Relaxed structures from a DFT study of the D022 Al3Nb(112) / 7.3 Cl atoms per nm² / D022 Al3Nb(112) junction

They can include metastable forms and reference structures, such as a clean host or a free molecule. Learned potentials proposed many of the starting structures, and made any amorphous part.

The stack (Al90Cl6Nb30), relaxed in r2SCAN under constraints:
126
Lattice="7.4268 0 0 -2.9747 11.1157 0 0 0 37" pbc="T T F"
Al 1.241 0.658 6.5
Nb 5.944 1.584 6.5
Al 3.221 2.51 6.5
Al 0.497 3.437 6.5
Al 5.201 4.363 6.5
Nb 2.477 5.289 6.5
Al -0.246 6.216 6.5
Al 4.457 7.142 6.5
Al 1.734 8.068 6.5
Nb -0.99 8.995 6.5
Al 3.713 9.921 6.5
Al 0.99 10.847 6.5
Al 6.934 0.526 8.792
Al 4.211 1.453 8.792
Nb 1.487 2.379 8.792
Al 6.191 3.305 8.792
Al 3.467 4.231 8.792
Al 0.744 5.158 8.792
Nb 5.447 6.084 8.792
Al 2.723 7.01 8.792
Al 0 7.937 8.792
Al 4.703 8.863 8.792
Nb 1.98 9.789 8.792
Al -0.744 10.716 8.792
Al 5.193 0.406 11.093
Al 2.465 1.334 11.097
Al -0.257 2.256 11.093
Nb 4.446 3.186 11.084
Al 1.725 4.111 11.093
Al -1.002 5.039 11.097
Al 3.703 5.962 11.093
Nb 0.979 6.891 11.084
Al -1.742 7.816 11.093
Al 2.958 8.745 11.097
Al 0.235 9.667 11.093
Nb -2.488 10.596 11.084
Nb 3.446 0.286 13.421
Al 0.727 1.196 13.392
Al 5.424 2.141 13.368
Al 2.717 3.059 13.391
Nb -0.022 3.991 13.421
Al 4.687 4.901 13.392
Al 1.957 5.845 13.368
Al -0.75 6.764 13.39
Nb 3.939 7.696 13.422
Al 1.22 8.607 13.392
Al -1.51 9.55 13.368
Al 3.21 10.469 13.391
Nb 6.412 1.084 15.633
Nb 2.944 4.789 15.634
Nb -0.522 8.494 15.633
Al 1.699 0.105 15.73
Al 3.742 2.018 15.728
Al 1.067 2.827 15.673
Al 5.659 3.81 15.73
Al 0.275 5.723 15.727
Al 5.029 6.53 15.673
Al 2.192 7.515 15.73
Al 4.235 9.428 15.728
Al 1.561 10.236 15.672
Cl 2.866 0.902 17.865
Cl -0.602 4.606 17.882
Cl 3.36 8.31 17.868
Cl 6.411 1.081 18.081
Cl 2.943 4.786 18.081
Cl -0.523 8.492 18.08
Al 1.683 0.112 20.529
Nb 6.392 1.097 20.533
Al 3.728 2.026 20.527
Al 1.058 2.829 20.469
Al 5.642 3.819 20.525
Nb 2.925 4.803 20.533
Al 0.259 5.731 20.523
Al 5.014 6.538 20.467
Al 2.175 7.522 20.528
Nb -0.542 8.508 20.533
Al 4.22 9.436 20.527
Al 1.55 10.24 20.469
Nb 3.439 0.285 22.791
Al 0.714 1.207 22.816
Al 5.412 2.145 22.831
Al 2.7 3.066 22.816
Nb -0.028 3.99 22.789
Al 4.673 4.913 22.815
Al 1.944 5.85 22.831
Al -0.767 6.77 22.814
Nb 3.931 7.695 22.791
Al 1.206 8.617 22.816
Al -1.522 9.555 22.832
Al 3.192 10.476 22.816
Al 5.18 0.411 25.113
Al 2.456 1.336 25.109
Al -0.27 2.261 25.113
Nb 4.434 3.191 25.117
Al 1.713 4.116 25.113
Al -1.011 5.041 25.109
Al 3.69 5.966 25.113
Nb 0.966 6.896 25.117
Al -1.754 7.821 25.113
Al 2.948 8.746 25.109
Al 0.223 9.672 25.114
Nb -2.501 10.601 25.117
Al 6.923 0.531 27.413
Al 4.199 1.457 27.413
Nb 1.476 2.384 27.413
Al 6.179 3.31 27.413
Al 3.455 4.236 27.413
Al 0.732 5.162 27.413
Nb 5.435 6.089 27.413
Al 2.712 7.015 27.413
Al -0.012 7.941 27.413
Al 4.691 8.868 27.413
Nb 1.968 9.794 27.413
Al -0.756 10.72 27.413
Al 1.229 0.663 29.705
Nb 5.933 1.589 29.705
Al 3.209 2.515 29.705
Al 0.486 3.441 29.705
Al 5.189 4.368 29.705
Nb 2.465 5.294 29.705
Al -0.258 6.22 29.705
Al 4.445 7.147 29.705
Al 1.722 8.073 29.705
Nb -1.002 8.999 29.705
Al 3.702 9.926 29.705
Al 0.978 10.852 29.705

The stack (Al90Cl6Nb30), relaxed in r2SCAN under constraints:
126
Lattice="7.4268 0 0 -2.9747 11.1157 0 0 0 37" pbc="T T F"
Al 1.241 0.658 6.5
Nb 5.944 1.584 6.5
Al 3.221 2.51 6.5
Al 0.497 3.437 6.5
Al 5.201 4.363 6.5
Nb 2.477 5.289 6.5
Al -0.246 6.216 6.5
Al 4.457 7.142 6.5
Al 1.734 8.068 6.5
Nb -0.99 8.995 6.5
Al 3.713 9.921 6.5
Al 0.99 10.847 6.5
Al 6.934 0.526 8.792
Al 4.211 1.453 8.792
Nb 1.487 2.379 8.792
Al 6.191 3.305 8.792
Al 3.467 4.231 8.792
Al 0.744 5.158 8.792
Nb 5.447 6.084 8.792
Al 2.723 7.01 8.792
Al 0 7.937 8.792
Al 4.703 8.863 8.792
Nb 1.98 9.789 8.792
Al -0.744 10.716 8.792
Al 5.194 0.405 11.092
Al 2.468 1.332 11.085
Al -0.258 2.26 11.089
Nb 4.449 3.188 11.084
Al 1.724 4.115 11.09
Al -1.002 5.041 11.103
Al 3.703 5.961 11.096
Nb 0.978 6.888 11.089
Al -1.742 7.815 11.095
Al 2.957 8.743 11.1
Al 0.235 9.664 11.091
Nb -2.491 10.596 11.083
Nb 3.445 0.284 13.388
Al 0.718 1.197 13.373
Al 5.43 2.139 13.366
Al 2.717 3.062 13.372
Nb -0.013 3.988 13.438
Al 4.694 4.902 13.398
Al 1.962 5.841 13.376
Al -0.746 6.769 13.4
Nb 3.936 7.695 13.427
Al 1.219 8.613 13.404
Al -1.515 9.55 13.363
Al 3.2 10.464 13.402
Nb 2.956 4.781 15.647
Nb -0.527 8.516 15.646
Al 1.686 0.094 15.657
Nb 6.396 1.08 15.653
Al 3.752 2.024 15.651
Al 1.105 2.781 15.688
Al 5.673 3.813 15.738
Al 0.282 5.722 15.745
Al 5.031 6.536 15.676
Al 2.184 7.526 15.733
Al 4.216 9.426 15.734
Al 1.515 10.283 15.716
Cl -0.593 4.614 17.846
Cl 3.35 8.309 17.838
Cl 6.416 1.08 18.109
Cl 2.951 4.783 18.092
Cl -0.519 8.49 18.111
Cl 2.864 0.906 18.399
Al 1.703 0.121 20.485
Al 3.73 2.019 20.478
Al 1.024 2.88 20.503
Al 5.019 6.532 20.491
Al 1.603 10.196 20.532
Nb 6.416 1.102 20.568
Al 5.638 3.814 20.562
Nb 2.924 4.809 20.56
Al 0.262 5.73 20.564
Al 2.192 7.509 20.552
Nb -0.53 8.484 20.558
Al 4.249 9.437 20.558
Nb 3.451 0.285 22.78
Al 0.732 1.207 22.815
Al 2.709 3.061 22.815
Nb -0.026 3.991 22.829
Al 4.676 4.911 22.841
Al -0.762 6.765 22.843
Nb 3.944 7.695 22.819
Al 1.216 8.61 22.844
Al 3.212 10.48 22.844
Al 5.421 2.14 22.853
Al 1.953 5.85 22.859
Al -1.503 9.549 22.85
Al 5.189 0.411 25.132
Al 2.463 1.337 25.118
Al -0.259 2.256 25.13
Nb 4.441 3.186 25.137
Al 1.725 4.112 25.131
Al -1.001 5.038 25.136
Al 3.7 5.966 25.136
Nb 0.977 6.896 25.141
Al -1.744 7.821 25.135
Al 2.959 8.747 25.132
Al 0.233 9.672 25.132
Nb -2.488 10.599 25.136
Al 6.933 0.529 27.433
Al 4.209 1.456 27.433
Nb 1.486 2.382 27.433
Al 6.189 3.308 27.433
Al 3.465 4.235 27.433
Al 0.742 5.161 27.433
Nb 5.445 6.087 27.433
Al 2.722 7.014 27.433
Al -0.002 7.94 27.433
Al 4.702 8.866 27.433
Nb 1.978 9.793 27.433
Al -0.745 10.719 27.433
Al 1.239 0.661 29.724
Nb 5.943 1.587 29.724
Al 3.219 2.514 29.724
Al 0.496 3.44 29.724
Al 5.199 4.366 29.724
Nb 2.476 5.293 29.724
Al -0.248 6.219 29.724
Al 4.455 7.145 29.724
Al 1.732 8.071 29.724
Nb -0.992 8.998 29.724
Al 3.712 9.924 29.724
Al 0.988 10.85 29.724

The stack (Al90Cl6Nb30), relaxed in r2SCAN under constraints:
126
Lattice="7.4268 0 0 -2.9747 11.1157 0 0 0 37" pbc="T T F"
Al 1.241 0.658 6.5
Nb 5.944 1.584 6.5
Al 3.221 2.51 6.5
Al 0.497 3.437 6.5
Al 5.201 4.363 6.5
Nb 2.477 5.289 6.5
Al -0.246 6.216 6.5
Al 4.457 7.142 6.5
Al 1.734 8.068 6.5
Nb -0.99 8.995 6.5
Al 3.713 9.921 6.5
Al 0.99 10.847 6.5
Al 6.934 0.526 8.792
Al 4.211 1.453 8.792
Nb 1.487 2.379 8.792
Al 6.191 3.305 8.792
Al 3.467 4.231 8.792
Al 0.744 5.158 8.792
Nb 5.447 6.084 8.792
Al 2.723 7.01 8.792
Al 0 7.937 8.792
Al 4.703 8.863 8.792
Nb 1.98 9.789 8.792
Al -0.744 10.716 8.792
Al 5.192 0.405 11.094
Al 2.464 1.332 11.098
Al -0.258 2.253 11.091
Nb 4.443 3.185 11.083
Al 1.727 4.11 11.09
Al -0.998 5.036 11.08
Al 3.702 5.965 11.088
Nb 0.982 6.894 11.084
Al -1.743 7.82 11.091
Al 2.958 8.746 11.101
Al 0.235 9.667 11.096
Nb -2.489 10.593 11.091
Nb 3.442 0.287 13.42
Al 0.726 1.208 13.41
Al 5.419 2.142 13.358
Al 2.702 3.056 13.405
Nb -0.022 3.989 13.37
Al 4.678 4.904 13.373
Al 1.962 5.844 13.362
Al -0.752 6.766 13.374
Nb 3.946 7.694 13.432
Al 1.226 8.61 13.399
Al -1.504 9.544 13.372
Al 3.211 10.475 13.401
Nb 6.404 1.111 15.65
Al 0.292 5.722 15.647
Nb -0.513 8.484 15.65
Al 1.693 0.111 15.733
Al 3.725 2.017 15.73
Al 0.998 2.901 15.722
Al 5.652 3.794 15.652
Nb 2.928 4.788 15.658
Al 5.06 6.493 15.689
Al 2.205 7.514 15.735
Al 4.246 9.425 15.744
Al 1.551 10.251 15.671
Cl 2.816 0.946 17.797
Cl 3.328 8.37 17.822
Cl 6.46 1.014 18.114
Cl 3.013 4.739 18.124
Cl -0.47 8.428 18.115
Cl -0.789 4.801 18.462
Al 1.043 2.845 20.526
Al 5.736 3.733 20.513
Al 0.336 5.635 20.517
Al 1.486 10.318 20.514
Al 1.774 0.027 20.6
Nb 6.546 0.937 20.582
Al 3.823 1.943 20.597
Nb 3.055 4.647 20.592
Al 4.898 6.665 20.562
Al 2.237 7.438 20.591
Nb -0.404 8.384 20.581
Al 4.295 9.363 20.588
Al -0.663 2.69 22.843
Al 1.308 4.541 22.84
Nb -1.41 5.467 22.815
Al 4.791 0.838 22.871
Nb 2.066 1.761 22.877
Al 4.046 3.61 22.887
Al 3.282 6.388 22.873
Al 0.568 7.321 22.883
Al -2.151 8.256 22.875
Nb 2.548 9.174 22.863
Al -0.17 10.103 22.872
Al -2.887 11.017 22.893
Al 3.041 0.715 25.171
Al 0.315 1.641 25.163
Nb 5.026 2.566 25.166
Al 2.299 3.497 25.161
Al -0.423 4.417 25.15
Al 4.277 5.342 25.163
Nb 1.553 6.269 25.164
Al -1.168 7.196 25.163
Al 3.532 8.122 25.167
Al 0.809 9.047 25.166
Nb -1.912 9.971 25.171
Al 2.792 10.903 25.168
Al 1.298 0.591 27.463
Al 6.001 1.518 27.463
Al 3.278 2.444 27.463
Nb 0.554 3.37 27.463
Al 5.258 4.297 27.463
Al 2.534 5.223 27.463
Al -0.189 6.149 27.463
Nb 4.514 7.076 27.463
Al 1.79 8.002 27.463
Al -0.933 8.928 27.463
Al 3.77 9.855 27.463
Nb 1.047 10.781 27.463
Nb 6.991 0.46 29.755
Al 4.268 1.386 29.755
Al 1.544 2.313 29.755
Al 6.248 3.239 29.755
Nb 3.524 4.165 29.755
Al 0.801 5.091 29.755
Al 5.504 6.018 29.755
Al 2.78 6.944 29.755
Nb 0.057 7.87 29.755
Al 4.76 8.797 29.755
Al 2.037 9.723 29.755
Al -0.687 10.649 29.755

The stack (Al90Cl6Nb30), relaxed in r2SCAN under constraints:
126
Lattice="7.4268 0 0 -2.9747 11.1157 0 0 0 37" pbc="T T F"
Al 1.241 0.658 6.5
Nb 5.944 1.584 6.5
Al 3.221 2.51 6.5
Al 0.497 3.437 6.5
Al 5.201 4.363 6.5
Nb 2.477 5.289 6.5
Al -0.246 6.216 6.5
Al 4.457 7.142 6.5
Al 1.734 8.068 6.5
Nb -0.99 8.995 6.5
Al 3.713 9.921 6.5
Al 0.99 10.847 6.5
Al 6.934 0.526 8.792
Al 4.211 1.453 8.792
Nb 1.487 2.379 8.792
Al 6.191 3.305 8.792
Al 3.467 4.231 8.792
Al 0.744 5.158 8.792
Nb 5.447 6.084 8.792
Al 2.723 7.01 8.792
Al 0 7.937 8.792
Al 4.703 8.863 8.792
Nb 1.98 9.789 8.792
Al -0.744 10.716 8.792
Al 5.193 0.406 11.091
Al 2.464 1.336 11.096
Al -0.257 2.257 11.09
Nb 4.446 3.186 11.081
Al 1.726 4.111 11.091
Al -1.004 5.041 11.096
Al 3.703 5.962 11.09
Nb 0.979 6.891 11.081
Al -1.742 7.817 11.091
Al 2.956 8.747 11.096
Al 0.236 9.667 11.09
Nb -2.488 10.596 11.081
Nb 3.445 0.288 13.419
Al 0.725 1.201 13.393
Al 5.429 2.136 13.357
Al 2.714 3.062 13.393
Nb -0.023 3.993 13.419
Al 4.684 4.906 13.393
Al 1.962 5.841 13.357
Al -0.753 6.768 13.392
Nb 3.937 7.699 13.419
Al 1.217 8.611 13.393
Al -1.505 9.546 13.357
Al 3.207 10.473 13.393
Nb 6.42 1.076 15.625
Nb 2.953 4.781 15.625
Nb -0.515 8.486 15.625
Al 1.702 0.091 15.701
Al 3.757 2.014 15.701
Al 1.061 2.834 15.696
Al 5.662 3.796 15.702
Al 0.289 5.72 15.7
Al 5.021 6.539 15.696
Al 2.195 7.501 15.702
Al 4.249 9.425 15.701
Al 1.554 10.245 15.696
Cl 2.844 0.925 17.914
Cl -0.623 4.631 17.914
Cl 3.336 8.336 17.914
Cl 6.558 0.926 18.179
Cl 3.091 4.631 18.179
Cl -0.376 8.337 18.179
Al 5.412 0.087 20.393
Al 0.04 2.011 20.391
Al 4.772 2.831 20.398
Al 1.945 3.792 20.392
Al 4 5.716 20.391
Al 1.305 6.536 20.397
Al -1.522 7.497 20.393
Al 0.533 9.421 20.391
Al -2.162 10.241 20.398
Nb 2.704 1.073 20.468
Nb -0.764 4.778 20.468
Nb 3.196 8.483 20.468
Nb 7.155 0.284 22.674
Al 4.435 1.197 22.7
Al 1.713 2.132 22.736
Al 6.425 3.059 22.7
Nb 3.688 3.99 22.674
Al 0.968 4.902 22.7
Al 5.672 5.837 22.736
Al 2.958 6.764 22.7
Nb 0.221 7.695 22.674
Al 4.927 8.607 22.7
Al 2.205 9.542 22.736
Al -0.51 10.469 22.7
Al 1.476 0.402 25.002
Al 6.174 1.332 24.997
Al 3.454 2.253 25.003
Nb 0.73 3.182 25.012
Al 5.436 4.107 25.002
Al 2.707 5.038 24.997
Al -0.014 5.958 25.003
Nb 4.69 6.887 25.012
Al 1.969 7.813 25.002
Al -0.76 8.743 24.997
Al 3.946 9.663 25.003
Nb 1.222 10.592 25.012
Al 3.218 0.522 27.301
Al 0.495 1.449 27.301
Nb 5.198 2.375 27.301
Al 2.474 3.301 27.301
Al -0.249 4.228 27.301
Al 4.454 5.154 27.301
Nb 1.731 6.08 27.301
Al -0.993 7.007 27.301
Al 3.711 7.933 27.301
Al 0.987 8.859 27.301
Nb -1.736 9.785 27.301
Al 2.967 10.712 27.301
Al 4.952 0.654 29.593
Nb 2.228 1.58 29.593
Al -0.495 2.507 29.593
Al 4.208 3.433 29.593
Al 1.485 4.359 29.593
Nb -1.239 5.285 29.593
Al 3.464 6.212 29.593
Al 0.741 7.138 29.593
Al -1.983 8.064 29.593
Nb 2.721 8.991 29.593
Al -0.003 9.917 29.593
Al -2.726 10.843 29.593

The stack (Al90Cl6Nb30), relaxed in r2SCAN under constraints:
126
Lattice="7.4268 0 0 -2.9747 11.1157 0 0 0 37" pbc="T T F"
Al 1.241 0.658 6.5
Nb 5.944 1.584 6.5
Al 3.221 2.51 6.5
Al 0.497 3.437 6.5
Al 5.201 4.363 6.5
Nb 2.477 5.289 6.5
Al -0.246 6.216 6.5
Al 4.457 7.142 6.5
Al 1.734 8.068 6.5
Nb -0.99 8.995 6.5
Al 3.713 9.921 6.5
Al 0.99 10.847 6.5
Al 6.934 0.526 8.792
Al 4.211 1.453 8.792
Nb 1.487 2.379 8.792
Al 6.191 3.305 8.792
Al 3.467 4.231 8.792
Al 0.744 5.158 8.792
Nb 5.447 6.084 8.792
Al 2.723 7.01 8.792
Al 0 7.937 8.792
Al 4.703 8.863 8.792
Nb 1.98 9.789 8.792
Al -0.744 10.716 8.792
Al 5.193 0.408 11.085
Al 2.468 1.33 11.088
Al -0.256 2.256 11.094
Nb 4.445 3.188 11.096
Al 1.725 4.112 11.093
Al -0.994 5.031 11.091
Al 3.704 5.955 11.099
Nb 0.982 6.889 11.094
Al -1.741 7.815 11.084
Al 2.964 8.736 11.09
Al 0.232 9.672 11.078
Nb -2.491 10.596 11.087
Nb 3.451 0.28 13.399
Al 0.728 1.187 13.395
Al 5.431 2.138 13.375
Al 2.704 3.056 13.383
Nb -0.012 3.98 13.417
Al 4.692 4.891 13.407
Al 1.967 5.826 13.396
Al -0.75 6.767 13.367
Nb 3.935 7.681 13.431
Al 1.204 8.631 13.356
Al -1.513 9.549 13.361
Al 3.184 10.477 13.376
Al 3.752 2.021 15.622
Al 0.259 5.732 15.643
Al 2.125 7.593 15.632
Nb -0.535 8.496 15.645
Al 4.235 9.464 15.602
Al 1.722 0.11 15.717
Nb 6.39 1.084 15.685
Al 1.055 2.807 15.743
Al 5.681 3.805 15.746
Al 5.085 6.496 15.703
Nb 2.913 4.816 15.76
Al 1.514 10.262 15.787
Cl 3.429 6.797 17.508
Cl 2.515 3.886 18.148
Cl -0.686 8.272 18.145
Cl 6.277 0.923 18.175
Cl 2.687 0.536 18.483
Cl -0.938 4.363 18.465
Al 4.671 6.257 20.528
Nb 6.18 0.737 20.619
Al 3.49 1.661 20.557
Al 0.81 2.482 20.631
Al 5.377 3.491 20.556
Al -0.002 5.371 20.557
Al 1.936 7.13 20.635
Nb -0.803 8.143 20.606
Al 3.996 9.076 20.632
Al 1.373 9.818 20.589
Al -1.515 10.88 20.555
Nb 2.668 4.446 20.66
Nb 0.226 11.038 22.835
Al 0.476 0.845 22.89
Al 5.173 1.777 22.907
Al 2.459 2.715 22.889
Nb -0.293 3.638 22.856
Al 4.42 4.561 22.876
Al 1.692 5.489 22.929
Al -1.031 6.404 22.871
Nb 3.677 7.34 22.912
Al 0.949 8.249 22.904
Al -1.762 9.19 22.912
Al 2.955 10.115 22.906
Al 4.931 0.055 25.191
Al 2.205 0.98 25.179
Al 6.907 1.903 25.188
Nb 4.184 2.825 25.195
Al 1.462 3.754 25.191
Al 6.159 4.685 25.181
Al 3.44 5.603 25.194
Nb 0.714 6.537 25.199
Al 5.425 7.46 25.19
Al 2.7 8.388 25.201
Al -0.025 9.314 25.192
Nb 4.681 10.244 25.193
Al 6.673 0.172 27.49
Al 3.949 1.098 27.49
Nb 1.226 2.024 27.49
Al 5.929 2.951 27.49
Al 3.205 3.877 27.49
Al 0.482 4.803 27.49
Nb 5.185 5.73 27.49
Al 2.462 6.656 27.49
Al -0.262 7.582 27.49
Al 4.442 8.509 27.49
Nb 1.718 9.435 27.49
Al -1.005 10.361 27.49
Al 0.979 0.303 29.782
Nb 5.683 1.23 29.782
Al 2.959 2.156 29.782
Al 0.236 3.082 29.782
Al 4.939 4.009 29.782
Nb 2.216 4.935 29.782
Al -0.508 5.861 29.782
Al 4.195 6.788 29.782
Al 1.472 7.714 29.782
Nb -1.252 8.64 29.782
Al 3.452 9.566 29.782
Al 0.728 10.493 29.782

The stack (Al90Cl6Nb30), relaxed in r2SCAN under constraints:
126
Lattice="7.4268 0 0 -2.9747 11.1157 0 0 0 37" pbc="T T F"
Al 1.241 0.658 6.5
Nb 5.944 1.584 6.5
Al 3.221 2.51 6.5
Al 0.497 3.437 6.5
Al 5.201 4.363 6.5
Nb 2.477 5.289 6.5
Al -0.246 6.216 6.5
Al 4.457 7.142 6.5
Al 1.734 8.068 6.5
Nb -0.99 8.995 6.5
Al 3.713 9.921 6.5
Al 0.99 10.847 6.5
Al 6.934 0.526 8.792
Al 4.211 1.453 8.792
Nb 1.487 2.379 8.792
Al 6.191 3.305 8.792
Al 3.467 4.231 8.792
Al 0.744 5.158 8.792
Nb 5.447 6.084 8.792
Al 2.723 7.01 8.792
Al 0 7.937 8.792
Al 4.703 8.863 8.792
Nb 1.98 9.789 8.792
Al -0.744 10.716 8.792
Al 5.194 0.404 11.087
Al 2.468 1.331 11.078
Al -0.256 2.262 11.086
Nb 4.449 3.191 11.087
Al 1.723 4.117 11.094
Al -1.003 5.043 11.105
Al 3.701 5.963 11.099
Nb 0.977 6.887 11.094
Al -1.743 7.814 11.096
Al 2.954 8.744 11.105
Al 0.235 9.661 11.09
Nb -2.49 10.595 11.079
Nb 3.449 0.278 13.357
Al 0.712 1.196 13.367
Al 5.437 2.134 13.359
Al 2.72 3.055 13.372
Nb -0.009 3.996 13.443
Al 4.694 4.9 13.404
Al 1.962 5.84 13.386
Al -0.747 6.773 13.408
Nb 3.927 7.696 13.44
Al 1.215 8.624 13.417
Al -1.516 9.548 13.36
Al 3.19 10.471 13.401
Al 1.703 0.085 15.618
Nb 6.41 1.082 15.624
Al 3.771 1.995 15.636
Al 1.118 2.764 15.672
Al 5.677 3.796 15.744
Nb 2.942 4.771 15.673
Al 5.021 6.521 15.67
Al 2.156 7.54 15.744
Nb -0.55 8.525 15.668
Al 4.184 9.446 15.725
Al 0.272 5.721 15.756
Al 1.484 10.335 15.767
Cl -0.665 4.683 17.837
Cl 3.254 8.249 17.836
Cl 2.815 4.719 18.119
Cl -0.685 8.395 18.145
Cl -0.294 1.219 18.161
Cl 4.117 0.481 18.772
Al 0.718 2.642 20.516
Al 4.712 6.33 20.544
Nb 6.065 0.884 20.55
Al 5.311 3.608 20.642
Nb 2.62 4.574 20.623
Al -0.055 5.493 20.571
Al 1.87 7.278 20.65
Nb -0.845 8.286 20.628
Al 3.916 9.171 20.578
Al 1.281 9.935 20.59
Al 3.345 1.843 20.658
Al -1.623 10.98 20.726
Nb 3.143 0.055 22.873
Al 0.403 0.993 22.924
Al 5.113 1.907 22.896
Al 2.38 2.849 22.939
Nb -0.339 3.756 22.876
Al 4.361 4.687 22.912
Al 1.634 5.618 22.92
Al -1.074 6.53 22.898
Nb 3.625 7.463 22.896
Al 0.901 8.377 22.929
Al -1.817 9.306 22.944
Al 2.904 10.238 22.896
Al 4.877 0.177 25.2
Al 2.154 1.097 25.211
Al 6.845 2.03 25.208
Nb 4.125 2.953 25.203
Al 1.401 3.886 25.216
Al 6.107 4.804 25.201
Al 3.382 5.732 25.209
Nb 0.659 6.661 25.21
Al 5.367 7.583 25.208
Al 2.645 8.51 25.211
Al -0.083 9.436 25.215
Nb 4.617 10.372 25.206
Al 6.614 0.297 27.507
Al 3.891 1.224 27.507
Nb 1.167 2.15 27.507
Al 5.871 3.076 27.507
Al 3.147 4.002 27.507
Al 0.424 4.929 27.507
Nb 5.127 5.855 27.507
Al 2.403 6.781 27.507
Al -0.32 7.708 27.507
Al 4.383 8.634 27.507
Nb 1.66 9.56 27.507
Al -1.064 10.487 27.507
Al 0.921 0.429 29.798
Nb 5.624 1.355 29.798
Al 2.901 2.281 29.798
Al 0.177 3.208 29.798
Al 4.881 4.134 29.798
Nb 2.157 5.06 29.798
Al -0.566 5.987 29.798
Al 4.137 6.913 29.798
Al 1.414 7.839 29.798
Nb -1.31 8.766 29.798
Al 3.393 9.692 29.798
Al 0.67 10.618 29.798

The stack (Al90Cl6Nb30), relaxed in r2SCAN under constraints:
126
Lattice="7.4268 0 0 -2.9747 11.1157 0 0 0 37" pbc="T T F"
Al 1.241 0.658 6.5
Nb 5.944 1.584 6.5
Al 3.221 2.51 6.5
Al 0.497 3.437 6.5
Al 5.201 4.363 6.5
Nb 2.477 5.289 6.5
Al -0.246 6.216 6.5
Al 4.457 7.142 6.5
Al 1.734 8.068 6.5
Nb -0.99 8.995 6.5
Al 3.713 9.921 6.5
Al 0.99 10.847 6.5
Al 6.934 0.526 8.792
Al 4.211 1.453 8.792
Nb 1.487 2.379 8.792
Al 6.191 3.305 8.792
Al 3.467 4.231 8.792
Al 0.744 5.158 8.792
Nb 5.447 6.084 8.792
Al 2.723 7.01 8.792
Al 0 7.937 8.792
Al 4.703 8.863 8.792
Nb 1.98 9.789 8.792
Al -0.744 10.716 8.792
Al 5.195 0.408 11.095
Al 2.471 1.331 11.089
Al -0.264 2.262 11.092
Nb 4.444 3.182 11.093
Al 1.718 4.116 11.087
Al -1.003 5.037 11.109
Al 3.698 5.963 11.084
Nb 0.978 6.89 11.093
Al -1.738 7.81 11.094
Al 2.964 8.74 11.082
Al 0.238 9.664 11.085
Nb -2.489 10.604 11.092
Nb 3.467 0.28 13.423
Al 0.729 1.229 13.369
Al 5.438 2.13 13.398
Al 2.703 3.086 13.363
Al 4.667 4.934 13.372
Al 1.946 5.853 13.388
Al -0.764 6.758 13.43
Nb 3.945 7.693 13.38
Al 1.219 8.6 13.377
Al -1.496 9.537 13.355
Al 3.23 10.464 13.388
Nb -0.027 3.986 13.457
Al 1.677 0.112 15.559
Al 3.671 2.058 15.624
Al 5.584 3.884 15.61
Nb 6.388 1.122 15.734
Nb 2.941 4.789 15.65
Al 2.218 7.494 15.661
Nb -0.528 8.545 15.673
Al 4.245 9.409 15.689
Al 1.641 10.152 15.697
Al 1.064 2.851 15.813
Al 0.256 5.741 15.791
Al 4.976 6.609 15.821
Cl 4.53 0.735 17.536
Cl 0.06 1.958 17.992
Cl -0.243 8.899 18.144
Cl 2.934 4.353 18.278
Cl -0.246 5.363 18.354
Cl 4.13 7.309 18.735
Al 2.176 10.973 20.433
Al 1.799 3.432 20.547
Al -1.066 4.462 20.518
Al 2.414 0.769 20.635
Nb -0.327 1.748 20.645
Nb 3.587 5.489 20.565
Al 0.907 6.424 20.6
Al -1.715 7.206 20.599
Al 2.778 8.262 20.643
Nb 0.12 9.18 20.64
Al 4.473 2.651 20.665
Al -2.549 10.153 20.675
Nb 0.674 4.658 22.829
Al 6.835 0.031 22.914
Nb 4.138 0.94 22.925
Al 1.407 1.858 22.909
Al 6.124 2.795 22.919
Al 3.398 3.719 22.896
Al 5.374 5.563 22.863
Al 2.64 6.501 22.889
Al -0.074 7.441 22.913
Nb 4.603 8.358 22.851
Al 1.879 9.304 22.924
Al -0.839 10.225 22.929
Nb 1.167 0.148 25.21
Al 5.875 1.074 25.208
Al 3.15 2.001 25.206
Al 0.426 2.926 25.196
Nb 5.129 3.858 25.192
Al 2.409 4.781 25.188
Al -0.316 5.701 25.185
Al 4.385 6.622 25.186
Nb 1.661 7.554 25.195
Al -1.061 8.483 25.204
Al 3.642 9.407 25.196
Al 0.913 10.337 25.213
Al 2.914 0.266 27.498
Al 0.19 1.192 27.498
Al 4.894 2.119 27.498
Nb 2.17 3.045 27.498
Al -0.553 3.971 27.498
Al 4.15 4.898 27.498
Al 1.427 5.824 27.498
Nb -1.297 6.75 27.498
Al 3.406 7.677 27.498
Al 0.683 8.603 27.498
Al -2.041 9.529 27.498
Nb 2.663 10.456 27.498
Al 4.648 0.398 29.79
Al 1.924 1.324 29.79
Nb 6.627 2.25 29.79
Al 3.904 3.177 29.79
Al 1.18 4.103 29.79
Al 5.884 5.029 29.79
Nb 3.16 5.956 29.79
Al 0.437 6.882 29.79
Al 5.14 7.808 29.79
Al 2.417 8.735 29.79
Nb -0.307 9.661 29.79
Al 4.396 10.587 29.79
